Relaxed structures from a DFT study of an adlayer of cod on Ir(111)

They can include metastable forms and reference structures, such as a clean host or a free molecule. Learned potentials proposed many of the starting structures, and made any amorphous part.

A slab (C16H24Ir96), relaxed in rev-vdW-DF2 with the first 64 atoms held:
136
Lattice="10.9144 0 0 -5.4572 9.4522 0 0 0 30" pbc="T T F"
Ir 1.364 0.788 6
Ir 4.093 0.788 6
Ir 6.822 0.788 6
Ir 9.55 0.788 6
Ir 0 3.151 6
Ir 2.729 3.151 6
Ir 5.457 3.151 6
Ir 8.186 3.151 6
Ir -1.364 5.514 6
Ir 1.364 5.514 6
Ir 4.093 5.514 6
Ir 6.822 5.514 6
Ir -2.729 7.877 6
Ir 0 7.877 6
Ir 2.729 7.877 6
Ir 5.457 7.877 6
Ir 0 0 8.228
Ir 2.729 0 8.228
Ir 5.457 0 8.228
Ir 8.186 0 8.228
Ir -1.364 2.363 8.228
Ir 1.364 2.363 8.228
Ir 4.093 2.363 8.228
Ir 6.822 2.363 8.228
Ir -2.729 4.726 8.228
Ir 0 4.726 8.228
Ir 2.729 4.726 8.228
Ir 5.457 4.726 8.228
Ir -4.093 7.089 8.228
Ir -1.364 7.089 8.228
Ir 1.364 7.089 8.228
Ir 4.093 7.089 8.228
Ir 0 1.575 10.456
Ir 2.729 1.575 10.456
Ir 5.457 1.575 10.456
Ir 8.186 1.575 10.456
Ir -1.364 3.938 10.456
Ir 1.364 3.938 10.456
Ir 4.093 3.938 10.456
Ir 6.822 3.938 10.456
Ir -2.729 6.301 10.456
Ir 0 6.301 10.456
Ir 2.729 6.301 10.456
Ir 5.457 6.301 10.456
Ir -4.093 8.665 10.456
Ir -1.364 8.665 10.456
Ir 1.364 8.665 10.456
Ir 4.093 8.665 10.456
Ir 1.364 0.788 12.684
Ir 4.093 0.788 12.684
Ir 6.822 0.788 12.684
Ir 9.55 0.788 12.684
Ir 0 3.151 12.684
Ir 2.729 3.151 12.684
Ir 5.457 3.151 12.684
Ir 8.186 3.151 12.684
Ir -1.364 5.514 12.684
Ir 1.364 5.514 12.684
Ir 4.093 5.514 12.684
Ir 6.822 5.514 12.684
Ir -2.729 7.877 12.684
Ir 0 7.877 12.684
Ir 2.729 7.877 12.684
Ir 5.457 7.877 12.684
Ir -1.356 2.379 14.904
Ir 1.362 2.376 14.897
Ir 4.09 2.355 14.887
Ir 6.833 2.361 14.889
Ir -2.707 4.737 14.925
Ir 0.005 4.737 14.928
Ir 2.723 4.724 14.9
Ir 5.467 4.73 14.899
Ir -4.076 7.089 14.931
Ir -1.363 7.074 14.916
Ir 1.362 7.078 14.908
Ir 4.104 7.091 14.907
Ir -2.741 9.437 14.909
Ir 0.004 9.441 14.893
Ir 2.748 9.439 14.906
Ir 5.463 9.439 14.91
Ir 0.005 1.547 17.025
Ir 2.739 1.577 17.061
Ir 5.464 1.57 17.075
Ir 8.168 1.559 17.063
Ir 4.103 3.917 17.075
Ir 6.815 3.909 17.071
Ir 5.461 6.246 17.061
Ir 2.742 6.291 17.067
Ir -1.366 8.703 17.05
Ir 1.381 8.665 17.065
Ir -1.342 3.88 17.18
Ir 1.373 3.956 17.184
Ir -2.697 6.253 17.184
Ir 0.006 6.337 17.193
Ir -4.096 8.65 17.194
Ir 4.106 8.649 17.199
H -0.606 2.329 19.168
C -0.637 3.445 19.172
C 0.807 3.882 19.25
C -0.646 6.698 19.219
H -0.661 7.81 19.244
C -2.085 6.256 19.251
C -4.73 8.562 19.253
C 4.686 8.747 19.27
H 1.439 3.026 19.543
H -2.712 7.112 19.542
H 6.398 7.52 19.544
H 9.866 0.318 19.579
H 1.517 1.089 19.679
H 2.198 5.424 19.721
H 7.396 4.761 19.758
H 4.199 6.711 19.813
H 2.824 7.83 19.837
C 1.561 0.07 20.103
C -2.524 5.08 20.117
C 1.238 5.054 20.122
C 3.892 7.735 20.096
H -2.834 9.224 20.052
C -1.628 3.833 20.273
C 0.295 6.246 20.338
H 8.609 2.974 20.418
H 0.926 7.109 20.608
H 1.486 4.647 21.123
H -2.707 5.481 21.135
H -1.044 3.918 21.209
H -0.335 6.055 21.226
C 1.111 0.138 21.585
H 0.136 0.652 21.634
C 4.028 7.909 21.632
H 3.819 8.964 21.882
H 1.832 0.765 22.135
H 3.229 7.314 22.104
C 5.356 7.48 22.193
C -4.446 8.228 22.201
H 5.407 6.464 22.599
H -3.524 7.8 22.611

A slab (C16H24Ir96), relaxed in rev-vdW-DF2 with the first 64 atoms held:
136
Lattice="10.9144 0 0 -5.4572 9.4522 0 0 0 30" pbc="T T F"
Ir 1.364 0.788 6
Ir 4.093 0.788 6
Ir 6.822 0.788 6
Ir 9.55 0.788 6
Ir 0 3.151 6
Ir 2.729 3.151 6
Ir 5.457 3.151 6
Ir 8.186 3.151 6
Ir -1.364 5.514 6
Ir 1.364 5.514 6
Ir 4.093 5.514 6
Ir 6.822 5.514 6
Ir -2.729 7.877 6
Ir 0 7.877 6
Ir 2.729 7.877 6
Ir 5.457 7.877 6
Ir 0 0 8.228
Ir 2.729 0 8.228
Ir 5.457 0 8.228
Ir 8.186 0 8.228
Ir -1.364 2.363 8.228
Ir 1.364 2.363 8.228
Ir 4.093 2.363 8.228
Ir 6.822 2.363 8.228
Ir -2.729 4.726 8.228
Ir 0 4.726 8.228
Ir 2.729 4.726 8.228
Ir 5.457 4.726 8.228
Ir -4.093 7.089 8.228
Ir -1.364 7.089 8.228
Ir 1.364 7.089 8.228
Ir 4.093 7.089 8.228
Ir 0 1.575 10.456
Ir 2.729 1.575 10.456
Ir 5.457 1.575 10.456
Ir 8.186 1.575 10.456
Ir -1.364 3.938 10.456
Ir 1.364 3.938 10.456
Ir 4.093 3.938 10.456
Ir 6.822 3.938 10.456
Ir -2.729 6.301 10.456
Ir 0 6.301 10.456
Ir 2.729 6.301 10.456
Ir 5.457 6.301 10.456
Ir -4.093 8.665 10.456
Ir -1.364 8.665 10.456
Ir 1.364 8.665 10.456
Ir 4.093 8.665 10.456
Ir 1.364 0.788 12.684
Ir 4.093 0.788 12.684
Ir 6.822 0.788 12.684
Ir 9.55 0.788 12.684
Ir 0 3.151 12.684
Ir 2.729 3.151 12.684
Ir 5.457 3.151 12.684
Ir 8.186 3.151 12.684
Ir -1.364 5.514 12.684
Ir 1.364 5.514 12.684
Ir 4.093 5.514 12.684
Ir 6.822 5.514 12.684
Ir -2.729 7.877 12.684
Ir 0 7.877 12.684
Ir 2.729 7.877 12.684
Ir 5.457 7.877 12.684
Ir 0.016 -0.001 14.889
Ir 2.737 0.016 14.914
Ir 5.458 0.004 14.888
Ir 8.187 0.001 14.887
Ir -1.351 2.365 14.88
Ir 1.39 2.382 14.934
Ir 4.087 2.374 14.917
Ir 6.823 2.383 14.903
Ir 0.013 4.722 14.904
Ir 2.727 4.697 14.942
Ir 5.459 4.705 14.936
Ir 8.178 4.731 14.905
Ir -4.081 7.074 14.902
Ir -1.377 7.081 14.909
Ir 1.368 7.075 14.886
Ir 4.101 7.07 14.894
Ir 5.501 1.547 17.049
Ir -1.367 3.913 17.024
Ir -0.007 6.337 17.048
Ir -0.002 1.535 17.053
Ir 8.2 1.559 17.061
Ir 2.752 6.325 17.058
Ir 5.437 6.324 17.065
Ir -4.094 8.661 17.069
Ir -1.351 8.665 17.069
Ir 1.373 8.664 17.069
Ir 4.096 8.665 17.076
Ir 2.744 1.571 17.192
Ir 4.086 3.92 17.207
Ir 6.848 3.945 17.195
Ir -2.732 6.295 17.186
Ir 1.316 3.968 17.37
C 3.214 1.95 19.256
C 3.948 3.283 19.274
H -0.594 3.757 19.28
C 7.165 4.502 19.26
C -2.881 5.741 19.259
H 0.483 5.713 19.297
H 3.966 1.157 19.418
H 5.01 3.052 19.44
C 0.498 3.607 19.373
C 1.183 4.854 19.375
H 0.105 1.552 19.499
H 2.84 6.159 19.457
H 8.524 2.832 19.63
H 6.152 4.793 19.575
H -1.844 5.501 19.553
H -2.797 7.824 19.808
H 6.488 7.137 19.865
C 0.717 2.291 20.069
H 6.864 2.534 20.107
C 7.647 3.312 20.099
C 2.437 5.309 20.059
C -3.367 6.925 20.1
H 1.974 0.601 20.343
C 2.109 1.693 20.27
C 3.564 4.323 20.323
H 4.457 4.927 20.551
H 2.135 5.775 21.019
H 0.212 2.363 21.054
H 2.495 2.006 21.259
H 3.347 3.778 21.263
H -1.989 4.309 21.544
C 8.012 3.69 21.557
C -3.193 6.731 21.63
H -2.148 6.428 21.822
H 8.261 2.762 22.1
H -3.322 7.716 22.107
C 6.899 4.421 22.243
C 6.761 5.754 22.25
H 6.113 3.807 22.698
H 5.868 6.182 22.718

A slab (C24H36Ir96), relaxed in rev-vdW-DF2 with the first 64 atoms held:
156
Lattice="10.9144 0 0 -5.4572 9.4522 0 0 0 30" pbc="T T F"
Ir 1.364 0.788 6
Ir 4.093 0.788 6
Ir 6.822 0.788 6
Ir 9.55 0.788 6
Ir 0 3.151 6
Ir 2.729 3.151 6
Ir 5.457 3.151 6
Ir 8.186 3.151 6
Ir -1.364 5.514 6
Ir 1.364 5.514 6
Ir 4.093 5.514 6
Ir 6.822 5.514 6
Ir -2.729 7.877 6
Ir 0 7.877 6
Ir 2.729 7.877 6
Ir 5.457 7.877 6
Ir 0 0 8.228
Ir 2.729 0 8.228
Ir 5.457 0 8.228
Ir 8.186 0 8.228
Ir -1.364 2.363 8.228
Ir 1.364 2.363 8.228
Ir 4.093 2.363 8.228
Ir 6.822 2.363 8.228
Ir -2.729 4.726 8.228
Ir 0 4.726 8.228
Ir 2.729 4.726 8.228
Ir 5.457 4.726 8.228
Ir -4.093 7.089 8.228
Ir -1.364 7.089 8.228
Ir 1.364 7.089 8.228
Ir 4.093 7.089 8.228
Ir 0 1.575 10.456
Ir 2.729 1.575 10.456
Ir 5.457 1.575 10.456
Ir 8.186 1.575 10.456
Ir -1.364 3.938 10.456
Ir 1.364 3.938 10.456
Ir 4.093 3.938 10.456
Ir 6.822 3.938 10.456
Ir -2.729 6.301 10.456
Ir 0 6.301 10.456
Ir 2.729 6.301 10.456
Ir 5.457 6.301 10.456
Ir -4.093 8.665 10.456
Ir -1.364 8.665 10.456
Ir 1.364 8.665 10.456
Ir 4.093 8.665 10.456
Ir 1.364 0.788 12.684
Ir 4.093 0.788 12.684
Ir 6.822 0.788 12.684
Ir 9.55 0.788 12.684
Ir 0 3.151 12.684
Ir 2.729 3.151 12.684
Ir 5.457 3.151 12.684
Ir 8.186 3.151 12.684
Ir -1.364 5.514 12.684
Ir 1.364 5.514 12.684
Ir 4.093 5.514 12.684
Ir 6.822 5.514 12.684
Ir -2.729 7.877 12.684
Ir 0 7.877 12.684
Ir 2.729 7.877 12.684
Ir 5.457 7.877 12.684
Ir 0.008 0.009 14.903
Ir 8.196 0.004 14.903
Ir -1.353 2.354 14.91
Ir 1.364 2.354 14.914
Ir 4.101 2.368 14.917
Ir 6.835 2.352 14.904
Ir -2.721 4.724 14.878
Ir 0.01 4.736 14.904
Ir 2.742 4.715 14.901
Ir 5.452 4.721 14.91
Ir -1.357 7.097 14.908
Ir 1.361 7.084 14.905
Ir 4.104 7.08 14.901
Ir 6.813 7.081 14.907
Ir -2.717 9.445 14.914
Ir -0.002 9.444 14.904
Ir 6.866 3.912 17.048
Ir -1.359 3.973 17.046
Ir -2.747 6.281 17.045
Ir 2.741 1.569 17.076
Ir 5.477 1.569 17.064
Ir 1.371 3.936 17.064
Ir 2.709 6.308 17.06
Ir 4.114 8.626 17.057
Ir -4.088 8.654 17.07
Ir 1.4 8.681 17.058
Ir 0.011 1.561 17.187
Ir 8.224 1.571 17.227
Ir 4.089 3.943 17.187
Ir -0.004 6.316 17.221
Ir 5.458 6.267 17.211
Ir -1.344 8.663 17.191
C -0.54 1.51 19.266
C 8.884 1.762 19.277
C 4.348 4.446 19.265
C 5.317 5.607 19.268
C -0.481 6.776 19.276
C -1.003 8.195 19.266
H 8.678 2.825 19.51
H 6.34 5.251 19.499
H -1.299 6.068 19.516
H 10.575 0.471 19.577
H 5.591 2.69 19.58
H 0.353 3.467 19.587
H 3.352 4.797 19.582
H -3.141 7.994 19.605
H -0.198 8.885 19.573
H 6.971 0.978 19.915
H 1.156 5.506 19.894
H 5.604 7.658 19.893
H 2.987 0.123 20.027
H 1.391 2.1 20.011
H 3.891 2.484 20.023
H 3.929 7.103 19.998
H 1.515 7.234 19.982
H 2.836 9.26 20.002
C 0.351 2.468 20.063
C 4.734 3.198 20.063
C -2.27 8.49 20.075
C 8.035 0.867 20.183
C 0.726 6.484 20.169
C 4.976 6.795 20.171
C -0.067 2.648 21.545
C 5.116 3.475 21.539
H -0.992 3.248 21.575
H 6.1 3.975 21.556
H -2.261 6.932 21.581
C -2.203 8.033 21.554
C 8.183 1.198 21.692
C 0.383 6.443 21.683
C 5.202 6.51 21.681
H 8.081 2.291 21.818
H -0.51 5.808 21.817
H 6.2 6.053 21.8
H 5.247 2.503 22.044
H 0.714 3.245 22.047
H -3.105 8.41 22.066
H 7.326 0.746 22.217
H 1.209 5.927 22.196
H 5.242 7.48 22.199
C 9.462 0.707 22.308
C -0.276 1.347 22.256
C 4.104 4.312 22.259
C 4.142 5.651 22.309
C 0.176 7.795 22.302
C -0.965 8.498 22.258
H 4.465 0.042 22.715
H 0.604 0.878 22.712
H 3.261 3.787 22.724
H 3.332 6.18 22.821
H 1.045 8.236 22.802
H 3.956 9.188 22.812

A slab (C24H36Ir96), relaxed in rev-vdW-DF2 with the first 64 atoms held:
156
Lattice="10.9144 0 0 -5.4572 9.4522 0 0 0 30" pbc="T T F"
Ir 1.364 0.788 6
Ir 4.093 0.788 6
Ir 6.822 0.788 6
Ir 9.55 0.788 6
Ir 0 3.151 6
Ir 2.729 3.151 6
Ir 5.457 3.151 6
Ir 8.186 3.151 6
Ir -1.364 5.514 6
Ir 1.364 5.514 6
Ir 4.093 5.514 6
Ir 6.822 5.514 6
Ir -2.729 7.877 6
Ir 0 7.877 6
Ir 2.729 7.877 6
Ir 5.457 7.877 6
Ir 0 0 8.228
Ir 2.729 0 8.228
Ir 5.457 0 8.228
Ir 8.186 0 8.228
Ir -1.364 2.363 8.228
Ir 1.364 2.363 8.228
Ir 4.093 2.363 8.228
Ir 6.822 2.363 8.228
Ir -2.729 4.726 8.228
Ir 0 4.726 8.228
Ir 2.729 4.726 8.228
Ir 5.457 4.726 8.228
Ir -4.093 7.089 8.228
Ir -1.364 7.089 8.228
Ir 1.364 7.089 8.228
Ir 4.093 7.089 8.228
Ir 0 1.575 10.456
Ir 2.729 1.575 10.456
Ir 5.457 1.575 10.456
Ir 8.186 1.575 10.456
Ir -1.364 3.938 10.456
Ir 1.364 3.938 10.456
Ir 4.093 3.938 10.456
Ir 6.822 3.938 10.456
Ir -2.729 6.301 10.456
Ir 0 6.301 10.456
Ir 2.729 6.301 10.456
Ir 5.457 6.301 10.456
Ir -4.093 8.665 10.456
Ir -1.364 8.665 10.456
Ir 1.364 8.665 10.456
Ir 4.093 8.665 10.456
Ir 1.364 0.788 12.684
Ir 4.093 0.788 12.684
Ir 6.822 0.788 12.684
Ir 9.55 0.788 12.684
Ir 0 3.151 12.684
Ir 2.729 3.151 12.684
Ir 5.457 3.151 12.684
Ir 8.186 3.151 12.684
Ir -1.364 5.514 12.684
Ir 1.364 5.514 12.684
Ir 4.093 5.514 12.684
Ir 6.822 5.514 12.684
Ir -2.729 7.877 12.684
Ir 0 7.877 12.684
Ir 2.729 7.877 12.684
Ir 5.457 7.877 12.684
Ir 0.007 0.004 14.902
Ir 2.734 0.015 14.901
Ir 5.473 0 14.905
Ir -1.353 2.353 14.906
Ir 1.374 2.357 14.908
Ir 4.088 2.359 14.911
Ir 6.825 2.367 14.909
Ir 0.007 4.724 14.886
Ir 2.743 4.74 14.903
Ir 5.461 4.723 14.911
Ir 8.171 4.711 14.899
Ir -1.363 7.091 14.892
Ir 1.382 7.094 14.912
Ir 4.096 7.072 14.93
Ir 6.809 7.077 14.908
Ir 2.732 9.435 14.911
Ir 1.36 3.973 17.045
Ir -4.073 8.639 17.05
Ir 5.465 1.562 17.061
Ir 8.205 1.574 17.063
Ir -1.355 3.932 17.065
Ir 4.064 3.932 17.055
Ir -2.687 6.303 17.052
Ir -0.022 6.291 17.054
Ir -1.353 8.658 17.067
Ir 4.137 8.673 17.059
Ir 0.022 1.57 17.198
Ir 2.724 1.571 17.217
Ir 6.81 3.925 17.177
Ir 2.721 6.31 17.227
Ir 5.504 6.284 17.231
Ir 1.392 8.668 17.188
C 0.606 1.5 19.269
C 2.108 1.683 19.283
C 6.498 4.332 19.252
C 5.88 5.71 19.281
C 2.427 6.885 19.292
C 1.679 8.195 19.256
H 0.357 0.471 19.577
H 2.365 2.721 19.562
H -0.165 3.504 19.633
H 7.541 4.348 19.615
H -3.265 6.925 19.602
H 3.463 7.052 19.64
H 0.636 8.05 19.583
H 8.81 0.051 19.672
H 5.978 2.263 19.656
H 4.849 5.642 19.664
H 4.622 3.387 19.775
H 0.725 5.642 19.79
H 3.988 0.802 19.885
H 7.224 0.806 19.884
H -2.823 9.122 19.892
H 9.63 2.199 20.041
C 5.7 3.273 20.008
H 2.292 4.831 19.955
C 2.328 9.324 20.05
C 2.919 0.707 20.14
C -0.222 2.497 20.086
C 1.769 5.788 20.128
C 6.677 6.723 20.096
H 6.136 7.685 20.135
C 5.918 3.33 21.544
H 7.706 5.397 21.474
C 6.975 6.22 21.535
C 0.233 2.608 21.563
H 1.213 3.112 21.581
C 2.412 9.037 21.576
C 2.778 0.937 21.67
H 7.007 3.325 21.733
C 1.788 6.078 21.655
H 3.246 8.337 21.754
H 2.989 2.002 21.877
H 2.825 6.32 21.939
H 5.522 2.397 21.978
H 8.126 0.526 22.088
H -0.477 3.266 22.094
H -3.45 7.035 22.092
C 0.849 7.159 22.116
C 1.136 8.469 22.119
H 3.579 0.361 22.162
C 0.339 1.28 22.245
C 5.265 4.505 22.224
H 1.534 5.142 22.176
C 5.737 5.761 22.245
C 1.456 0.54 22.268
H -0.14 6.836 22.46
H 0.375 9.179 22.46
H 10.346 0.876 22.704
H 4.311 4.303 22.724
H 5.149 6.532 22.758
H -4.042 9.014 22.756

A slab (C24H36Ir96), relaxed in rev-vdW-DF2 with the first 64 atoms held:
156
Lattice="10.9144 0 0 -5.4572 9.4522 0 0 0 30" pbc="T T F"
Ir 1.364 0.788 6
Ir 4.093 0.788 6
Ir 6.822 0.788 6
Ir 9.55 0.788 6
Ir 0 3.151 6
Ir 2.729 3.151 6
Ir 5.457 3.151 6
Ir 8.186 3.151 6
Ir -1.364 5.514 6
Ir 1.364 5.514 6
Ir 4.093 5.514 6
Ir 6.822 5.514 6
Ir -2.729 7.877 6
Ir 0 7.877 6
Ir 2.729 7.877 6
Ir 5.457 7.877 6
Ir 0 0 8.228
Ir 2.729 0 8.228
Ir 5.457 0 8.228
Ir 8.186 0 8.228
Ir -1.364 2.363 8.228
Ir 1.364 2.363 8.228
Ir 4.093 2.363 8.228
Ir 6.822 2.363 8.228
Ir -2.729 4.726 8.228
Ir 0 4.726 8.228
Ir 2.729 4.726 8.228
Ir 5.457 4.726 8.228
Ir -4.093 7.089 8.228
Ir -1.364 7.089 8.228
Ir 1.364 7.089 8.228
Ir 4.093 7.089 8.228
Ir 0 1.575 10.456
Ir 2.729 1.575 10.456
Ir 5.457 1.575 10.456
Ir 8.186 1.575 10.456
Ir -1.364 3.938 10.456
Ir 1.364 3.938 10.456
Ir 4.093 3.938 10.456
Ir 6.822 3.938 10.456
Ir -2.729 6.301 10.456
Ir 0 6.301 10.456
Ir 2.729 6.301 10.456
Ir 5.457 6.301 10.456
Ir -4.093 8.665 10.456
Ir -1.364 8.665 10.456
Ir 1.364 8.665 10.456
Ir 4.093 8.665 10.456
Ir 1.364 0.788 12.684
Ir 4.093 0.788 12.684
Ir 6.822 0.788 12.684
Ir 9.55 0.788 12.684
Ir 0 3.151 12.684
Ir 2.729 3.151 12.684
Ir 5.457 3.151 12.684
Ir 8.186 3.151 12.684
Ir -1.364 5.514 12.684
Ir 1.364 5.514 12.684
Ir 4.093 5.514 12.684
Ir 6.822 5.514 12.684
Ir -2.729 7.877 12.684
Ir 0 7.877 12.684
Ir 2.729 7.877 12.684
Ir 5.457 7.877 12.684
Ir 5.465 0.002 14.906
Ir 8.194 0.012 14.902
Ir 1.375 2.369 14.915
Ir 4.107 2.352 14.908
Ir 6.834 2.354 14.91
Ir 9.552 2.357 14.908
Ir -2.72 4.735 14.904
Ir 0.015 4.716 14.896
Ir 2.726 4.721 14.913
Ir 5.464 4.724 14.887
Ir -4.09 7.095 14.909
Ir -1.37 7.082 14.903
Ir 1.377 7.081 14.901
Ir 4.085 7.083 14.905
Ir -5.445 9.446 14.913
Ir -2.733 9.443 14.903
Ir 0.01 1.571 17.074
Ir 2.741 1.573 17.067
Ir -1.357 3.937 17.059
Ir 4.133 3.904 17.059
Ir 6.812 3.969 17.051
Ir -0.02 6.312 17.054
Ir 5.432 6.29 17.052
Ir 1.391 8.622 17.054
Ir -1.338 8.675 17.056
Ir 4.095 8.664 17.069
Ir 5.487 1.54 17.218
Ir 8.188 1.594 17.184
Ir 1.347 3.952 17.184
Ir -2.74 6.305 17.205
Ir 2.736 6.264 17.213
Ir -4.066 8.66 17.197
C 7.577 1.873 19.232
C 6.166 1.347 19.272
C 1.494 4.553 19.252
C 2.57 5.612 19.271
C -3.186 6.736 19.267
C -3.614 8.183 19.259
H 7.555 2.966 19.41
H 6.169 0.262 19.499
H 0.526 5.026 19.494
H 3.555 5.162 19.505
H 6.866 6.084 19.513
H -2.75 8.822 19.516
H 2.432 2.632 19.664
H 5.181 8.104 19.701
H 8.851 0.207 19.783
H 9.592 1.799 19.941
H 5.056 3.11 19.879
H -1.701 5.305 19.893
H -1.122 6.981 19.884
H 3.07 7.617 19.865
H 0.493 0.212 20.029
H 4.159 1.584 19.98
H 1.343 7.26 19.962
C 8.655 1.24 20.113
H 0.723 2.731 20.085
C 1.671 3.296 20.109
C -1.99 6.344 20.137
C -4.821 8.573 20.113
C 5.142 2.046 20.169
C 2.347 6.84 20.157
C 8.343 1.218 21.631
C 2.077 3.577 21.576
H 3.108 3.967 21.582
C -4.707 8.173 21.607
C 5.431 1.949 21.691
C -2.259 6.415 21.663
C 2.522 6.58 21.677
H 6.081 7.081 21.686
H 7.601 0.426 21.823
H 3.465 6.024 21.829
H 5.65 0.897 21.939
H -3.197 5.873 21.874
C 7.836 2.532 22.137
H 2.097 2.611 22.111
C 6.536 2.856 22.148
H 5.362 8.63 22.148
H 9.265 0.926 22.162
H 4.502 2.205 22.224
H -1.455 5.853 22.162
H 2.657 7.556 22.171
C -2.31 7.812 22.211
C -3.401 8.589 22.21
C 1.163 4.538 22.27
C 1.363 5.862 22.308
H 8.577 3.277 22.447
H 6.241 3.86 22.476
H 2.127 0.157 22.604
H -1.373 8.22 22.608
H 0.259 4.122 22.729
H 0.617 6.493 22.803

A slab (C24H36Ir96), relaxed in rev-vdW-DF2 with the first 64 atoms held:
156
Lattice="10.9144 0 0 -5.4572 9.4522 0 0 0 30" pbc="T T F"
Ir 1.364 0.788 6
Ir 4.093 0.788 6
Ir 6.822 0.788 6
Ir 9.55 0.788 6
Ir 0 3.151 6
Ir 2.729 3.151 6
Ir 5.457 3.151 6
Ir 8.186 3.151 6
Ir -1.364 5.514 6
Ir 1.364 5.514 6
Ir 4.093 5.514 6
Ir 6.822 5.514 6
Ir -2.729 7.877 6
Ir 0 7.877 6
Ir 2.729 7.877 6
Ir 5.457 7.877 6
Ir 0 0 8.228
Ir 2.729 0 8.228
Ir 5.457 0 8.228
Ir 8.186 0 8.228
Ir -1.364 2.363 8.228
Ir 1.364 2.363 8.228
Ir 4.093 2.363 8.228
Ir 6.822 2.363 8.228
Ir -2.729 4.726 8.228
Ir 0 4.726 8.228
Ir 2.729 4.726 8.228
Ir 5.457 4.726 8.228
Ir -4.093 7.089 8.228
Ir -1.364 7.089 8.228
Ir 1.364 7.089 8.228
Ir 4.093 7.089 8.228
Ir 0 1.575 10.456
Ir 2.729 1.575 10.456
Ir 5.457 1.575 10.456
Ir 8.186 1.575 10.456
Ir -1.364 3.938 10.456
Ir 1.364 3.938 10.456
Ir 4.093 3.938 10.456
Ir 6.822 3.938 10.456
Ir -2.729 6.301 10.456
Ir 0 6.301 10.456
Ir 2.729 6.301 10.456
Ir 5.457 6.301 10.456
Ir -4.093 8.665 10.456
Ir -1.364 8.665 10.456
Ir 1.364 8.665 10.456
Ir 4.093 8.665 10.456
Ir 1.364 0.788 12.684
Ir 4.093 0.788 12.684
Ir 6.822 0.788 12.684
Ir 9.55 0.788 12.684
Ir 0 3.151 12.684
Ir 2.729 3.151 12.684
Ir 5.457 3.151 12.684
Ir 8.186 3.151 12.684
Ir -1.364 5.514 12.684
Ir 1.364 5.514 12.684
Ir 4.093 5.514 12.684
Ir 6.822 5.514 12.684
Ir -2.729 7.877 12.684
Ir 0 7.877 12.684
Ir 2.729 7.877 12.684
Ir 5.457 7.877 12.684
Ir 0.022 0.004 14.931
Ir 8.201 0.004 14.901
Ir -1.351 2.355 14.915
Ir 1.36 2.35 14.912
Ir 4.092 2.364 14.904
Ir 6.841 2.357 14.892
Ir -2.722 4.736 14.891
Ir 0.007 4.736 14.894
Ir 2.729 4.725 14.907
Ir 5.45 4.715 14.883
Ir -4.079 7.099 14.914
Ir -1.358 7.087 14.918
Ir 1.359 7.073 14.93
Ir 4.086 7.083 14.905
Ir -2.728 9.44 14.92
Ir -0.006 9.435 14.905
Ir 6.834 3.923 17.034
Ir -1.357 3.97 17.041
Ir 5.447 6.306 17.014
Ir 1.422 8.694 17.046
Ir 2.739 1.591 17.067
Ir 5.481 1.591 17.052
Ir 1.342 3.924 17.051
Ir -2.751 6.293 17.149
Ir 4.106 8.633 17.057
Ir -1.314 8.685 17.147
Ir -0.006 1.57 17.223
Ir 8.203 1.589 17.199
Ir 4.115 3.94 17.169
Ir -0.032 6.293 17.225
Ir 2.742 6.265 17.226
Ir -4.035 8.682 17.225
H 6.489 6.073 19.14
C -3.441 6.594 19.144
C -0.616 8.362 19.138
H 0.37 8.889 19.133
C 4.047 4.51 19.229
C -0.669 1.544 19.285
C 8.771 1.865 19.254
C 2.995 5.588 19.278
C -0.299 6.898 19.282
C -3.757 8.059 19.286
H 8.627 2.947 19.43
H 5.026 4.961 19.457
H 10.394 0.501 19.615
H 0.264 3.475 19.602
H 2.016 5.15 19.55
H 0.752 6.793 19.591
H 6.096 8.171 19.576
H 3.073 2.631 19.702
H 4.125 0.728 19.907
H 6.787 1.315 19.856
H 4.823 2.664 19.947
H 8.161 4.766 19.929
H 4.265 7.236 19.884
H 7.97 0.007 20.005
H 2.54 7.573 19.971
H 1.233 2.101 20.119
C 0.206 2.492 20.108
C 3.899 3.254 20.084
C 7.822 1.087 20.166
C -2.607 5.833 20.164
C 3.293 6.794 20.168
C -1.453 9.119 20.158
C -1.095 6.104 20.307
C -2.96 8.835 20.324
H -0.589 5.137 20.436
H 1.99 0.346 20.488
H -0.967 8.988 21.149
H -3.083 5.978 21.156
H -0.93 6.639 21.265
H -3.108 8.274 21.269
H -1.195 3.334 21.533
C -0.277 2.724 21.561
C 3.677 3.507 21.594
C 7.928 1.401 21.683
H 2.659 3.904 21.738
C 3.285 6.497 21.689
H 7.848 2.495 21.817
H 2.374 5.921 21.929
H 3.718 2.534 22.114
H 0.486 3.325 22.083
H 7.038 0.965 22.169
C 4.688 4.458 22.159
C 4.517 5.787 22.177
H 3.191 7.46 22.214
C -0.544 1.455 22.306
C 9.166 0.87 22.351
H 5.639 4.036 22.501
H 5.334 6.422 22.538
H 0.305 0.97 22.801
H 3.608 9.38 22.898
